Relaxed structures: Pt(111) on ZrO2(100) (polar orthorhombic hafnia structure)

The metal film is strained to fit the substrate, and the learned potential PET-MAD placed it. DFT then relaxed the substrate's upper half and the film's two nearest planes, with the rest of the film rigid.

The substrate's slab alone (64 O and 32 Zr atoms), relaxed in r2SCAN+rVV10:
96
Lattice="5.0613 0 0 0 20.3373 0 0 0 29.4582" pbc="T T F"
O 0.03 1.287 5.5
O 0.03 6.371 5.5
O 0.03 11.456 5.5
O 0.03 16.54 5.5
O 2.501 4.002 5.714
O 2.501 9.087 5.714
O 2.501 14.171 5.714
O 2.501 19.255 5.714
Zr 1.214 2.564 6.45
Zr 1.214 7.648 6.45
Zr 1.214 12.732 6.45
Zr 1.214 17.817 6.45
Zr 3.838 0.098 6.616
Zr 3.838 5.182 6.616
Zr 3.838 10.267 6.616
Zr 3.838 15.351 6.616
O 2.753 1.661 7.29
O 2.753 6.746 7.29
O 2.753 11.83 7.29
O 2.753 16.914 7.29
O 0.113 3.856 7.591
O 0.113 8.94 7.591
O 0.113 14.025 7.591
O 0.113 19.109 7.591
O 0.116 1.322 8.09
O 0.116 6.406 8.09
O 0.116 11.491 8.09
O 0.116 16.575 8.09
O 2.794 4.3 8.458
O 2.794 9.384 8.458
O 2.794 14.468 8.458
O 2.794 19.553 8.458
Zr 3.843 2.582 9.055
Zr 3.843 7.666 9.055
Zr 3.843 12.751 9.055
Zr 3.843 17.835 9.055
Zr 1.164 0.035 9.337
Zr 1.164 5.119 9.337
Zr 1.164 10.203 9.337
Zr 1.164 15.287 9.337
O 2.177 1.831 9.902
O 2.177 6.916 9.902
O 2.177 12 9.902
O 2.177 17.084 9.902
O 4.868 3.813 10.425
O 4.868 8.898 10.425
O 4.868 13.982 10.425
O 4.868 19.067 10.425
O 4.868 1.271 10.615
O 4.868 6.356 10.615
O 4.868 11.44 10.615
O 4.868 16.524 10.615
O 2.193 4.337 11.105
O 2.193 9.421 11.105
O 2.193 14.506 11.105
O 2.193 19.59 11.105
Zr 1.165 2.571 11.699
Zr 1.165 7.655 11.699
Zr 1.165 12.74 11.699
Zr 1.165 17.824 11.699
Zr 3.84 0.028 11.976
Zr 3.84 5.112 11.976
Zr 3.84 10.197 11.976
Zr 3.84 15.281 11.976
O 2.784 1.733 12.58
O 2.784 6.817 12.58
O 2.784 11.902 12.58
O 2.784 16.986 12.58
O 0.116 3.861 12.944
O 0.116 8.946 12.944
O 0.116 14.03 12.944
O 0.116 19.114 12.944
O 0.108 1.308 13.447
O 0.108 6.393 13.447
O 0.108 11.477 13.447
O 0.108 16.561 13.447
O 2.746 4.185 13.733
O 2.746 9.27 13.733
O 2.746 14.354 13.733
O 2.746 19.438 13.733
Zr 3.837 2.631 14.419
Zr 3.837 7.715 14.419
Zr 3.837 12.799 14.419
Zr 3.837 17.884 14.419
Zr 1.214 0.013 14.579
Zr 1.214 5.098 14.579
Zr 1.214 10.182 14.579
Zr 1.214 15.266 14.579
O 2.502 1.447 15.32
O 2.502 6.532 15.32
O 2.502 11.616 15.32
O 2.502 16.7 15.32
O 0.027 3.823 15.531
O 0.027 8.908 15.531
O 0.027 13.992 15.531
O 0.027 19.076 15.531

The strained film alone (56 Pt atoms), relaxed in r2SCAN+rVV10:
56
Lattice="5.0613 0 0 0 20.3373 0 0 0 29.4582" pbc="T T F"
Pt 0.759 1.127 18.05
Pt 3.289 2.579 18.05
Pt 0.759 4.032 18.05
Pt 3.29 5.485 18.05
Pt 0.759 6.937 18.05
Pt 3.29 8.39 18.05
Pt 0.759 9.843 18.05
Pt 3.289 11.295 18.05
Pt 0.759 12.748 18.05
Pt 3.289 14.201 18.05
Pt 0.759 15.653 18.05
Pt 3.29 17.106 18.05
Pt 0.759 18.559 18.05
Pt 3.289 20.011 18.05
Pt 2.436 1.128 20.179
Pt 4.966 2.581 20.179
Pt 2.436 4.034 20.179
Pt 4.966 5.486 20.179
Pt 2.436 6.939 20.179
Pt 4.966 8.392 20.179
Pt 2.436 9.844 20.179
Pt 4.966 11.297 20.179
Pt 2.436 12.75 20.179
Pt 4.966 14.202 20.179
Pt 2.436 15.655 20.179
Pt 4.966 17.108 20.179
Pt 2.436 18.56 20.179
Pt 4.966 20.013 20.179
Pt 4.116 1.131 22.249
Pt 1.586 2.584 22.249
Pt 4.116 4.036 22.249
Pt 1.586 5.489 22.249
Pt 4.116 6.942 22.249
Pt 1.586 8.394 22.249
Pt 4.116 9.847 22.249
Pt 1.586 11.3 22.249
Pt 4.116 12.752 22.249
Pt 1.586 14.205 22.249
Pt 4.116 15.658 22.249
Pt 1.586 17.11 22.249
Pt 4.116 18.563 22.249
Pt 1.586 20.016 22.249
Pt 0.742 1.131 24.516
Pt 3.273 2.584 24.516
Pt 0.742 4.036 24.516
Pt 3.273 5.489 24.516
Pt 0.742 6.942 24.516
Pt 3.273 8.394 24.516
Pt 0.742 9.847 24.516
Pt 3.273 11.3 24.516
Pt 0.742 12.752 24.516
Pt 3.273 14.205 24.516
Pt 0.742 15.658 24.516
Pt 3.273 17.11 24.516
Pt 0.742 18.563 24.516
Pt 3.273 20.016 24.516
